Relaxed structures from a DFT study of the C54 TiSi2(001) / about 10 Å of melt-quenched TiN / C54 TiSi2(001) junction

They can include metastable forms and reference structures, such as a clean host or a free molecule. Learned potentials proposed many of the starting structures, and made any amorphous part.

The stack (N36Si80Ti76), relaxed in r2SCAN under constraints:
192
Lattice="9.515 0 0 4.7149 8.2647 0 0 0 43" pbc="T T F"
Si 3.535 0.671 6.5
Si 8.292 0.671 6.5
Ti 1.179 2.066 6.5
Ti 5.936 2.066 6.5
Si 3.58 3.461 6.5
Si 8.338 3.461 6.5
Si 5.892 4.804 6.5
Si 10.65 4.804 6.5
Ti 3.536 6.199 6.5
Ti 8.294 6.199 6.5
Si 5.937 7.593 6.5
Si 10.695 7.593 6.5
Ti 0 0 8.63
Ti 4.757 0 8.63
Si 2.401 1.395 8.63
Si 7.159 1.395 8.63
Si 4.714 2.738 8.63
Si 9.471 2.738 8.63
Ti 2.357 4.132 8.63
Ti 7.115 4.132 8.63
Si 4.759 5.527 8.63
Si 9.516 5.527 8.63
Si 7.071 6.87 8.63
Si 11.829 6.87 8.63
Si 7.089 2.726 10.738
Ti 4.745 4.128 10.725
Ti 11.85 8.263 10.748
Si 4.787 1.401 10.789
Si 9.571 1.391 10.763
Si 2.348 2.735 10.792
Ti 9.494 4.14 10.784
Si 11.897 5.546 10.787
Si 7.139 5.55 10.792
Si 9.437 6.848 10.828
Si 4.673 6.868 10.783
Ti 7.111 8.254 10.811
Ti 8.337 2.126 12.839
Si 5.985 3.468 12.808
Si 3.501 4.729 12.812
Si 5.859 0.575 12.851
Si 1.158 0.699 12.928
Si 10.737 3.453 12.901
Si 8.262 4.864 12.938
Ti 5.892 6.232 12.948
Si 13.046 7.67 12.893
Ti 3.559 2.036 12.975
Ti 10.695 6.166 13.021
Si 8.29 7.566 13.073
Ti 3.653 6.139 14.845
Ti 5.966 2.024 14.892
Si 5.821 4.673 14.916
Si 8.444 1.094 15.026
Si 8.667 3.627 14.952
Ti 1.269 2.066 15.059
Si 3.557 0.637 15.196
Si 3.74 3.393 15.237
Ti 7.919 6.122 15.34
Si 10.374 7.323 15.305
Si 5.808 7.711 15.299
Si 11.134 4.708 15.434
N 7.286 1.466 16.319
N 4.334 7.243 16.35
N 4.882 2.676 16.632
Ti 7.001 3.486 17.023
N 10.832 5.115 17.245
Ti 5.569 0.758 17.282
Ti 12.293 6.438 17.336
N 7.563 5.52 17.443
Ti 10.153 3.313 17.492
Ti 2.536 0.836 17.645
Ti 5.667 6.241 17.642
Ti 8.736 0.811 17.654
Ti 9.308 6.332 17.786
Ti 4.205 3.408 18.325
N 11.879 8.035 18.291
N 5.727 8.154 18.37
N 2.233 2.781 18.457
N 8.458 2.773 18.482
N 9.079 8.155 18.612
N 3.886 5.409 18.656
Ti 7.745 4.598 19.406
Ti 11.471 4.867 19.503
N 9.471 5.351 19.525
Ti 12.189 7.757 20.135
Ti 4.868 1.356 20.338
Ti 2.203 2.319 20.344
N 4.204 3.155 20.327
N 6.728 6.126 20.3
Ti 5.792 7.908 20.252
Ti 8.435 2.149 20.383
Ti 8.639 7.106 20.379
Ti 4.904 5.112 20.481
N 2.929 0.555 20.649
N 10.958 6.621 21.03
N 6.936 1.089 21.159
N 10.05 1.443 21.215
N 4.23 6.96 21.171
N 8.042 3.796 21.459
N 11.442 4.008 21.473
Ti 9.749 5.093 21.683
Ti 7.091 5.44 22.233
Ti 12.399 5.915 22.275
Ti 3.726 3.26 22.445
N 5.495 4.338 22.417
N 8.733 6.812 22.433
Ti 2.995 0.374 22.642
N 4.763 1.499 22.581
Ti 6.595 2.625 22.575
Ti 10.54 8.032 22.569
Ti 9.226 0.126 22.685
Ti 10.357 2.737 22.833
N 12.387 7.514 23.54
N 6.065 7.799 23.509
N 8.869 1.778 23.722
N 9.966 4.4 23.808
N 2.457 2.094 23.855
N 3.352 4.781 23.853
Ti 9.355 6.199 24.294
N 6.455 2.565 24.564
Ti 5.186 4.215 24.558
N 10.153 7.972 24.708
Ti 4.431 1.473 24.808
Ti 7.342 0.819 24.916
Ti 8.597 3.424 25.028
Ti 6.716 6.689 24.987
Ti 1.024 1.126 25.101
Ti 11.645 3.772 25.139
Ti 12.802 6.319 25.082
N 5.098 5.939 25.553
N 8.268 5.612 25.8
N 4.108 3.18 26.008
N 8.806 1.614 26.142
Si 7.276 8.153 27.129
Ti 9.703 6.564 27.213
Si 10.028 3.674 27.317
Si 7.499 4.968 27.283
Ti 2.818 2.405 27.444
Si 5.167 3.722 27.404
Si 12.036 5.227 27.362
Ti 5.034 6.525 27.446
Si 12.15 7.747 27.362
Si 5.223 0.915 27.47
Ti 7.507 2.38 27.515
Si 9.815 1.028 27.554
Si 9.771 5.111 29.429
Ti 7.396 6.533 29.38
Si 2.66 0.986 29.534
Si 2.725 3.82 29.547
Si 9.812 7.865 29.509
Si 7.4 0.949 29.563
Ti 5.069 2.366 29.557
Ti 9.821 2.418 29.585
Si 7.485 3.793 29.611
Si 4.977 5.095 29.556
Ti 12.178 6.507 29.593
Si 5.079 7.909 29.597
Si 8.637 5.86 31.619
Ti 3.882 0.311 31.668
Ti 8.631 0.306 31.691
Si 1.541 1.707 31.68
Si 6.281 1.708 31.679
Si 3.809 3.049 31.683
Si 8.574 3.044 31.698
Ti 6.22 4.443 31.701
Ti 10.978 4.456 31.665
Si 3.901 5.842 31.701
Si 6.218 7.157 31.657
Si 10.922 7.172 31.687
Ti 1.501 0.313 33.824
Ti 6.258 0.313 33.824
Si 3.902 1.707 33.824
Si 8.66 1.707 33.824
Si 6.214 3.05 33.824
Si 10.972 3.05 33.824
Ti 3.858 4.445 33.824
Ti 8.616 4.445 33.824
Si 6.259 5.84 33.824
Si 11.017 5.84 33.824
Si 8.572 7.183 33.824
Si 13.329 7.183 33.824
Si 5.036 0.984 35.954
Si 9.793 0.984 35.954
Ti 2.679 2.379 35.954
Ti 7.437 2.379 35.954
Si 5.081 3.774 35.954
Si 9.838 3.774 35.954
Si 7.393 5.117 35.954
Si 12.151 5.117 35.954
Ti 5.037 6.511 35.954
Ti 9.794 6.511 35.954
Si 7.438 7.906 35.954
Si 12.196 7.906 35.954

The stack (N36Si80Ti76), relaxed in r2SCAN under constraints:
192
Lattice="9.515 0 0 4.7149 8.2647 0 0 0 43" pbc="T T F"
Si 3.535 0.671 6.5
Si 8.292 0.671 6.5
Ti 1.179 2.066 6.5
Ti 5.936 2.066 6.5
Si 3.58 3.461 6.5
Si 8.338 3.461 6.5
Si 5.892 4.804 6.5
Si 10.65 4.804 6.5
Ti 3.536 6.199 6.5
Ti 8.294 6.199 6.5
Si 5.937 7.593 6.5
Si 10.695 7.593 6.5
Ti 0 0 8.63
Ti 4.757 0 8.63
Si 2.401 1.395 8.63
Si 7.159 1.395 8.63
Si 4.714 2.738 8.63
Si 9.471 2.738 8.63
Ti 2.357 4.132 8.63
Ti 7.115 4.132 8.63
Si 4.759 5.527 8.63
Si 9.516 5.527 8.63
Si 7.071 6.87 8.63
Si 11.829 6.87 8.63
Ti 2.352 0.018 10.768
Si 4.766 1.395 10.789
Si 9.542 1.402 10.786
Si 2.357 2.718 10.789
Si 7.078 2.746 10.787
Ti 4.741 4.129 10.767
Ti 9.499 4.128 10.767
Si 7.125 5.527 10.773
Si 11.904 5.524 10.787
Si 4.685 6.856 10.78
Si 9.457 6.88 10.757
Ti 11.866 8.257 10.759
Si 6.095 0.869 12.801
Si 8.159 7.409 12.786
Si 10.715 3.364 12.876
Si 5.963 3.499 12.928
Si 3.499 4.759 12.91
Si 8.273 4.788 12.88
Ti 5.877 6.169 12.946
Ti 10.662 6.249 12.883
Si 13.026 7.514 12.922
Si 1.165 0.687 12.98
Ti 3.573 2.007 12.995
Ti 8.344 2.095 12.951
Si 9.5 8.254 14.433
Si 10.711 4.732 14.786
Si 8.419 0.552 14.957
Si 6.063 7.65 15.044
Ti 6.032 2.079 15.146
Si 3.678 3.496 15.078
Si 8.16 3.607 15.083
Ti 3.552 6.087 15.126
Ti 8.438 6.122 15.076
Ti 10.629 2.113 15.215
Si 5.898 4.865 15.162
Si 3.529 1.27 16.046
N 7.189 0.743 16.228
Ti 10.501 7.64 16.679
N 5.545 5.787 16.754
N 10.059 2.746 17.095
N 8.982 6.11 17.078
N 12.239 6.26 17.133
Ti 13.817 7.7 17.236
Ti 8.293 2.111 17.32
Ti 10.78 4.625 17.303
Ti 7.377 4.785 17.341
Ti 7.106 7.461 17.359
Ti 4.105 4.741 17.78
N 2.784 3.413 18.217
Ti 1.573 1.937 18.513
N 8.145 0.519 18.641
N 5.799 8.254 18.627
Ti 4.266 1.269 18.683
N 10.349 8.133 18.729
N 7.642 3.304 18.794
N 7.171 6.009 18.955
Ti 9.126 6.489 19.07
Ti 11.917 6.899 19.111
N 5.211 2.81 19.309
N 4.128 5.4 19.583
Ti 6.858 1.567 19.651
N 10.487 5.252 19.659
Ti 6.13 4.461 19.825
Ti 2.485 4.153 20.05
Ti 7.064 7.677 20.122
Ti 9.335 0.479 20.247
Ti 9.02 3.46 20.347
N 10.71 2.46 20.449
N 3.513 1.014 20.489
N 12.397 7.464 20.904
N 8.571 6.772 21.131
N 8.163 1.8 21.188
Ti 4.579 2.498 21.202
Ti 4.22 6.031 21.385
N 5.688 7.388 21.498
N 5.633 4.484 21.826
Ti 10.123 5.688 21.811
N 5.803 1.404 22.194
N 8.77 4.313 22.224
Ti 4.215 0.07 22.286
Ti 7.114 3.102 22.301
N 12.045 4.876 22.275
Ti 7.27 0.145 22.421
Ti 1.754 2.914 22.387
Ti 7.169 5.959 22.451
N 3.545 2.251 23.143
N 10.419 7.15 23.195
Ti 4.212 4.133 23.3
Ti 5.525 8.255 23.277
N 7.612 7.765 23.646
N 10.183 2.035 23.696
N 13.117 7.663 23.85
Ti 11.852 5.989 24.046
Ti 5.49 1.858 24.183
N 7.316 2.698 24.268
Ti 8.973 3.779 24.332
Ti 2.625 1.374 24.694
Ti 8.775 1.216 24.985
N 3.993 4.877 25.038
N 8.073 5.333 24.994
Ti 9.392 7.138 24.989
Ti 6.178 4.38 25.134
N 0.985 0.203 25.354
Ti 4.487 6.749 25.41
Ti 6.969 6.905 25.395
N 4.571 0.961 25.683
N 9.229 2.928 26.306
N 2.434 2.467 26.434
Si 10.908 6.113 26.846
Ti 3.612 4.602 27.094
Si 3.857 1.84 27.239
Ti 8.267 4.74 27.174
Ti 1.246 0.539 27.334
Ti 5.984 0.538 27.253
Si 10.664 3.294 27.3
Si 8.058 2.048 27.417
Si 5.954 3.336 27.432
Si 5.904 5.971 27.456
Si 8.27 7.391 27.461
Si 12.97 7.538 27.477
Ti 10.725 4.722 29.332
Si 3.554 3.312 29.409
Si 10.671 7.414 29.448
Ti 3.62 0.582 29.463
Ti 8.38 0.611 29.528
Si 1.231 1.991 29.453
Si 6.038 1.953 29.494
Si 8.319 3.36 29.474
Si 3.622 6.058 29.456
Si 8.372 6.062 29.46
Si 5.931 7.433 29.506
Ti 5.95 4.694 29.573
Si 2.427 4.033 31.547
Si 2.375 1.243 31.598
Si 7.132 1.237 31.63
Ti 4.772 2.642 31.592
Ti 9.543 2.635 31.601
Si 7.21 4.026 31.633
Si 4.702 5.384 31.626
Si 9.515 5.352 31.581
Ti 7.154 6.756 31.612
Ti 11.897 6.768 31.598
Si 4.805 8.157 31.62
Si 9.566 8.156 31.583
Si 4.767 1.24 33.749
Si 9.524 1.24 33.749
Ti 2.411 2.635 33.749
Ti 7.168 2.635 33.749
Si 4.812 4.03 33.749
Si 9.569 4.03 33.749
Si 7.124 5.373 33.749
Si 11.882 5.373 33.749
Ti 4.768 6.767 33.749
Ti 9.525 6.767 33.749
Si 7.169 8.162 33.749
Si 11.927 8.162 33.749
Ti 1.232 0.569 35.88
Ti 5.989 0.569 35.88
Si 3.633 1.964 35.88
Si 8.391 1.964 35.88
Si 5.945 3.307 35.88
Si 10.703 3.307 35.88
Ti 3.589 4.701 35.88
Ti 8.347 4.701 35.88
Si 5.991 6.096 35.88
Si 10.748 6.096 35.88
Si 8.303 7.439 35.88
Si 13.06 7.439 35.88

The stack (N36Si80Ti76), relaxed in r2SCAN under constraints:
192
Lattice="9.515 0 0 4.7149 8.2647 0 0 0 43" pbc="T T F"
Si 3.535 0.671 6.5
Si 8.292 0.671 6.5
Ti 1.179 2.066 6.5
Ti 5.936 2.066 6.5
Si 3.58 3.461 6.5
Si 8.338 3.461 6.5
Si 5.892 4.804 6.5
Si 10.65 4.804 6.5
Ti 3.536 6.199 6.5
Ti 8.294 6.199 6.5
Si 5.937 7.593 6.5
Si 10.695 7.593 6.5
Ti 0 0 8.63
Ti 4.757 0 8.63
Si 2.401 1.395 8.63
Si 7.159 1.395 8.63
Si 4.714 2.738 8.63
Si 9.471 2.738 8.63
Ti 2.357 4.132 8.63
Ti 7.115 4.132 8.63
Si 4.759 5.527 8.63
Si 9.516 5.527 8.63
Si 7.071 6.87 8.63
Si 11.829 6.87 8.63
Si 7.14 2.699 10.745
Ti 4.75 4.128 10.742
Si 11.872 5.54 10.743
Ti 7.125 0.002 10.766
Si 4.766 1.418 10.796
Si 9.565 1.395 10.8
Si 2.355 2.721 10.796
Ti 9.501 4.13 10.806
Si 7.143 5.532 10.766
Si 4.682 6.876 10.766
Si 9.417 6.874 10.785
Ti 7.081 8.261 10.809
Si 6.087 3.413 12.801
Si 3.456 4.822 12.793
Si 5.918 0.717 12.886
Si 10.726 3.358 12.929
Si 8.238 4.864 12.944
Ti 5.891 6.177 12.873
Ti 10.674 6.237 12.897
Si 13.092 7.58 12.876
Si 1.118 0.667 12.981
Ti 8.332 2.053 12.963
Si 8.353 7.647 12.953
Ti 3.591 2.149 13.051
Si 5.065 4.306 14.658
Si 10.647 4.734 14.866
Si 10.872 7.742 14.927
Si 8.219 3.605 15.01
Ti 12.894 6.093 15.001
Si 3.308 0.607 15.126
Ti 6.009 2.036 15.119
Si 5.911 7.426 15.105
Ti 8.335 6.279 15.235
Ti 10.52 2.09 15.253
Si 8.495 0.328 15.439
Si 3.508 2.798 15.941
N 11.746 5.08 16.296
N 6.569 6.26 16.441
N 9.391 6.549 17.012
N 6.126 2.037 17.115
Ti 6.1 4.197 17.053
Ti 9.764 4.486 17.142
N 8.461 0.185 17.234
Ti 4.877 0.293 17.162
Ti 8.182 2.261 17.327
N 10.302 2.484 17.438
Ti 4.879 6.859 17.43
Ti 11.359 6.551 17.701
Ti 1.977 0.982 17.905
N 7.919 4.404 17.902
Ti 7.748 6.453 18.135
Ti 3.358 4.337 18.257
N 3.755 0.605 18.757
N 10.795 4.932 18.812
N 6.028 7.581 18.776
N 10.912 8.158 18.845
N 13.05 6.296 18.934
N 5.333 4.108 18.955
Ti 8.116 0.143 19.12
Ti 5.948 1.89 19.145
N 8.1 2.216 19.276
Ti 10.437 3.091 19.514
Ti 7.24 4.216 19.779
N 8.27 5.988 20.068
N 2.828 3.54 20.17
Ti 9.489 7.597 20.205
Ti 4.998 6.531 20.349
Ti 3.305 1.577 20.433
Ti 11.737 5.669 20.483
N 9.055 0.057 20.927
Ti 4.69 3.869 20.947
N 6.405 2.687 21.022
Ti 8.283 1.885 21.199
N 10.01 2.706 21.535
N 6.127 5.194 21.5
N 3.162 0 21.699
N 10.813 7.159 21.719
Ti 1.174 0.692 21.884
N 3.655 5.574 21.883
Ti 7.619 6.327 21.865
Ti 5.724 1.109 22.216
Ti 2.246 3.495 22.222
N 4.085 2.542 22.376
Ti 12.687 7.57 22.399
Ti 6.861 3.689 22.707
N 7.614 1.527 23.102
N 8.424 4.96 23.166
Ti 5.075 5.82 23.308
Ti 10.098 5.974 23.376
Ti 3.284 1.158 23.469
Ti 9.302 3.081 23.551
N 1.282 1.465 23.789
N 11.093 4.36 23.892
N 5.184 0.757 24.104
N 5.859 4.23 24.259
N 13.306 7.108 24.279
Ti 6.974 0.221 24.93
Ti 5.423 8.173 24.982
Ti 5.058 2.618 25.059
Ti 12.186 5.577 25.149
N 6.831 6.839 25.102
Ti 7.5 4.888 25.168
N 10.564 6.773 25.191
Ti 1.752 2.809 25.381
N 9 3.27 25.407
N 3.318 1.561 25.481
Ti 8.779 7.825 25.489
N 3.503 3.991 26.065
Ti 8.584 2.61 27.12
Si 6.192 1.286 27.206
Si 13.299 7.919 27.174
Ti 6.278 6.663 27.305
Ti 10.886 6.755 27.333
Si 1.26 1.008 27.365
Ti 3.776 2.456 27.385
Si 6.263 3.936 27.361
Si 3.993 5.203 27.377
Si 10.709 4.232 27.528
Si 8.555 5.424 27.525
Si 8.543 8.041 27.835
Si 8.591 1.139 29.426
Ti 6.257 2.547 29.508
Ti 1.504 2.557 29.461
Si 8.645 3.914 29.505
Si 3.879 3.971 29.531
Si 6.177 5.266 29.543
Ti 3.821 6.688 29.514
Si 6.226 8.033 29.533
Si 10.983 8.11 29.536
Si 10.964 5.371 29.62
Si 3.857 1.234 29.675
Ti 8.57 6.628 29.743
Ti 0.287 0.492 31.652
Ti 5.07 0.484 31.718
Si 2.675 1.905 31.707
Si 7.509 1.891 31.669
Si 5.02 3.218 31.682
Si 9.773 3.202 31.659
Ti 2.676 4.616 31.694
Ti 7.433 4.618 31.684
Si 5.054 6.022 31.673
Si 7.329 7.382 31.74
Si 12.134 7.361 31.673
Si 9.855 5.995 31.754
Ti 2.683 0.485 33.84
Ti 7.44 0.485 33.84
Si 5.084 1.88 33.84
Si 9.841 1.88 33.84
Si 2.639 3.223 33.84
Si 7.396 3.223 33.84
Ti 5.04 4.617 33.84
Ti 9.798 4.617 33.84
Si 7.441 6.012 33.84
Si 12.199 6.012 33.84
Si 4.996 7.355 33.84
Si 9.754 7.355 33.84
Si 1.46 1.157 35.971
Si 6.218 1.157 35.971
Ti 3.861 2.551 35.971
Ti 8.619 2.551 35.971
Si 6.263 3.946 35.971
Si 11.02 3.946 35.971
Si 3.818 5.289 35.971
Si 8.575 5.289 35.971
Ti 6.219 6.684 35.971
Ti 10.976 6.684 35.971
Si 8.62 8.078 35.971
Si 13.378 8.078 35.971

One of the parted halves (N36Si40Ti56), relaxed in r2SCAN with the first 24 atoms held:
132
Lattice="9.515 0 0 4.7149 8.2647 0 0 0 43" pbc="T T F"
Si 4.767 1.24 33.749
Si 9.524 1.24 33.749
Ti 2.411 2.635 33.749
Ti 7.168 2.635 33.749
Si 4.812 4.03 33.749
Si 9.569 4.03 33.749
Si 7.124 5.373 33.749
Si 11.882 5.373 33.749
Ti 4.768 6.767 33.749
Ti 9.525 6.767 33.749
Si 7.169 8.162 33.749
Si 11.927 8.162 33.749
Ti 1.232 0.569 35.88
Ti 5.989 0.569 35.88
Si 3.633 1.964 35.88
Si 8.391 1.964 35.88
Si 5.945 3.307 35.88
Si 10.703 3.307 35.88
Ti 3.589 4.701 35.88
Ti 8.347 4.701 35.88
Si 5.991 6.096 35.88
Si 10.748 6.096 35.88
Si 8.303 7.439 35.88
Si 13.06 7.439 35.88
N 7.309 0.508 16.084
N 5.361 6.226 16.643
Ti 13.399 7.531 16.757
Ti 10.632 7.565 16.812
N 9.035 6.261 16.949
N 12.033 6.188 17.053
N 9.492 3.188 17.166
Ti 7.028 6.984 17.21
Ti 8.015 1.839 17.299
Ti 8.049 4.54 17.567
Ti 10.652 4.783 17.579
Ti 3.961 4.924 17.591
N 2.681 3.368 17.971
N 2.314 0.417 18.054
Ti 1.253 2.045 18.271
N 8.674 0.412 18.542
N 10.361 8.222 18.7
Ti 4.048 1.244 18.778
N 7.43 3.196 18.782
N 7.135 5.985 18.844
Ti 9.193 6.506 19.121
Ti 12.105 6.906 19.092
N 5.022 2.787 19.346
N 4.094 5.434 19.463
Ti 6.738 1.543 19.594
Ti 6.008 4.436 19.719
N 10.624 5.322 19.675
Ti 2.529 4.02 19.89
Ti 7.064 7.711 20.017
N 10.601 2.403 20.282
Ti 8.93 3.478 20.342
Ti 9.299 0.612 20.45
N 3.498 0.976 20.605
N 12.356 7.505 20.93
N 8.529 6.729 21.072
N 8.029 1.849 21.174
Ti 4.543 2.48 21.251
Ti 4.18 6.052 21.293
N 5.668 7.409 21.402
N 5.567 4.484 21.728
Ti 10.156 5.656 21.772
N 8.76 4.299 22.215
N 5.737 1.391 22.324
Ti 1.779 2.918 22.322
Ti 7.041 3.134 22.312
N 12.037 4.893 22.347
Ti 7.06 5.979 22.32
Ti 8.928 8.249 22.288
Ti 7.238 0.17 22.455
N 3.525 2.35 23.212
N 10.392 7.097 23.175
Ti 4.222 4.208 23.293
Ti 5.505 8.232 23.263
N 10.196 2.028 23.649
N 7.593 7.753 23.617
N 13.081 7.676 23.885
Ti 11.835 6.011 24.08
Ti 5.448 1.907 24.235
N 7.311 2.706 24.274
Ti 8.958 3.786 24.297
Ti 2.588 1.387 24.679
Ti 8.791 1.234 24.958
Ti 9.397 7.122 25.015
Ti 6.19 4.402 25.131
N 3.982 4.896 25.056
N 8.103 5.32 25.05
N 0.986 0.198 25.345
Ti 4.488 6.764 25.422
Ti 6.979 6.902 25.379
N 4.551 0.943 25.693
N 9.235 2.912 26.299
N 2.43 2.471 26.427
Si 10.906 6.118 26.869
Ti 3.616 4.611 27.099
Si 3.846 1.83 27.235
Ti 8.277 4.739 27.179
Ti 1.24 0.54 27.331
Ti 5.984 0.534 27.26
Si 10.661 3.293 27.299
Si 8.059 2.045 27.412
Si 5.952 3.331 27.426
Si 5.912 5.976 27.457
Si 8.267 7.39 27.465
Si 12.974 7.529 27.494
Ti 10.724 4.72 29.335
Si 3.554 3.31 29.408
Si 10.672 7.411 29.45
Ti 3.619 0.581 29.464
Ti 8.379 0.612 29.532
Si 1.231 1.99 29.451
Si 6.036 1.952 29.492
Si 8.318 3.357 29.473
Si 3.622 6.052 29.463
Si 8.371 6.061 29.463
Si 5.931 7.434 29.507
Ti 5.948 4.692 29.573
Si 2.427 4.033 31.548
Si 2.375 1.243 31.598
Si 7.131 1.238 31.63
Ti 4.772 2.643 31.591
Ti 9.543 2.635 31.6
Si 7.21 4.027 31.632
Si 4.704 5.384 31.628
Si 9.515 5.352 31.582
Ti 7.155 6.756 31.613
Ti 11.898 6.769 31.599
Si 4.805 8.157 31.621
Si 9.565 8.157 31.583

One of the parted halves (N36Si40Ti56), relaxed in r2SCAN with the first 24 atoms held:
132
Lattice="9.515 0 0 4.7149 8.2647 0 0 0 43" pbc="T T F"
Si 3.535 0.671 6.5
Si 8.292 0.671 6.5
Ti 1.179 2.066 6.5
Ti 5.936 2.066 6.5
Si 3.58 3.461 6.5
Si 8.338 3.461 6.5
Si 5.892 4.804 6.5
Si 10.65 4.804 6.5
Ti 3.536 6.199 6.5
Ti 8.294 6.199 6.5
Si 5.937 7.593 6.5
Si 10.695 7.593 6.5
Ti 0 0 8.63
Ti 4.757 0 8.63
Si 2.401 1.395 8.63
Si 7.159 1.395 8.63
Si 4.714 2.738 8.63
Si 9.471 2.738 8.63
Ti 2.357 4.132 8.63
Ti 7.115 4.132 8.63
Si 4.759 5.527 8.63
Si 9.516 5.527 8.63
Si 7.071 6.87 8.63
Si 11.829 6.87 8.63
Ti 4.747 4.127 10.726
Ti 11.84 8.263 10.74
Si 4.791 1.403 10.789
Si 9.552 1.397 10.774
Si 2.336 2.736 10.793
Si 7.098 2.72 10.758
Ti 9.493 4.141 10.787
Si 7.149 5.542 10.79
Si 11.893 5.542 10.782
Si 4.681 6.87 10.767
Si 9.436 6.852 10.824
Ti 7.106 8.257 10.812
Si 5.995 3.488 12.817
Si 3.508 4.735 12.81
Si 13.052 7.646 12.827
Si 5.879 0.591 12.865
Si 1.162 0.71 12.937
Ti 8.34 2.09 12.903
Si 10.732 3.472 12.901
Ti 5.905 6.236 12.919
Ti 3.566 2.05 12.961
Si 8.275 4.865 12.952
Ti 10.695 6.181 13.009
Si 8.3 7.585 13.059
Ti 3.664 6.188 14.811
Ti 5.981 2.061 14.899
Si 5.8 4.738 14.935
Ti 1.258 2.121 15.046
Si 8.591 3.605 14.977
Si 8.44 0.918 15.111
Si 3.573 0.693 15.191
Si 3.718 3.43 15.209
Si 5.931 7.773 15.222
Ti 7.933 6.149 15.324
Si 10.355 7.404 15.263
Si 11.116 4.761 15.387
N 13.729 7.582 16.14
N 7.279 1.556 16.347
N 4.856 2.741 16.62
Ti 6.967 3.554 17.034
N 10.806 5.21 17.21
Ti 5.526 0.826 17.278
Ti 12.273 6.517 17.262
Ti 10.118 3.407 17.451
N 7.524 5.63 17.455
Ti 5.623 6.321 17.473
Ti 2.475 0.935 17.594
Ti 8.677 0.934 17.68
Ti 9.291 6.434 17.783
Ti 4.179 3.487 18.312
N 11.826 8.075 18.252
N 5.695 8.19 18.308
N 2.198 2.872 18.441
N 8.428 2.901 18.473
N 3.882 5.485 18.58
N 9.057 8.246 18.643
Ti 7.713 4.743 19.419
Ti 11.44 4.946 19.446
N 9.45 5.458 19.513
Ti 12.126 7.868 20.086
Ti 5.788 7.972 20.192
Ti 8.361 2.255 20.34
Ti 2.176 2.387 20.321
N 4.197 3.253 20.317
Ti 4.843 1.442 20.382
N 6.744 6.219 20.432
Ti 8.661 7.213 20.417
Ti 4.91 5.201 20.462
N 2.907 0.633 20.685
N 10.896 6.742 21.014
N 4.193 7.063 21.047
N 6.886 1.174 21.14
N 9.989 1.524 21.082
N 11.387 4.112 21.385
N 8.049 3.892 21.458
Ti 9.71 5.227 21.687
Ti 12.388 5.972 22.153
Ti 3.708 3.36 22.353
Ti 7.069 5.519 22.413
N 5.467 4.42 22.474
N 8.718 6.909 22.533
Ti 9.149 0.201 22.559
N 4.738 1.58 22.637
Ti 6.611 2.705 22.56
Ti 10.539 8.077 22.585
Ti 2.896 0.498 22.697
Ti 10.142 2.922 22.672
N 12.408 7.572 23.419
N 5.97 7.814 23.417
N 8.673 1.912 23.497
N 2.219 2.183 23.617
N 3.245 4.84 23.783
N 9.856 4.51 23.851
Ti 9.216 6.302 24.366
N 6.4 2.648 24.6
Ti 4.739 1.54 24.684
Ti 5.054 4.348 24.693
N 7.38 5.435 24.713
Ti 7.478 0.936 24.822
Ti 8.305 3.462 24.788
Ti 2.289 3.609 24.926
N 10.389 7.934 24.889
Ti 0.757 1.291 24.954
Ti 12.382 6.391 24.953
Ti 6.165 6.866 25.075
N 3.945 3.045 25.664
N 4.592 6.084 25.671
N 8.81 1.832 25.961
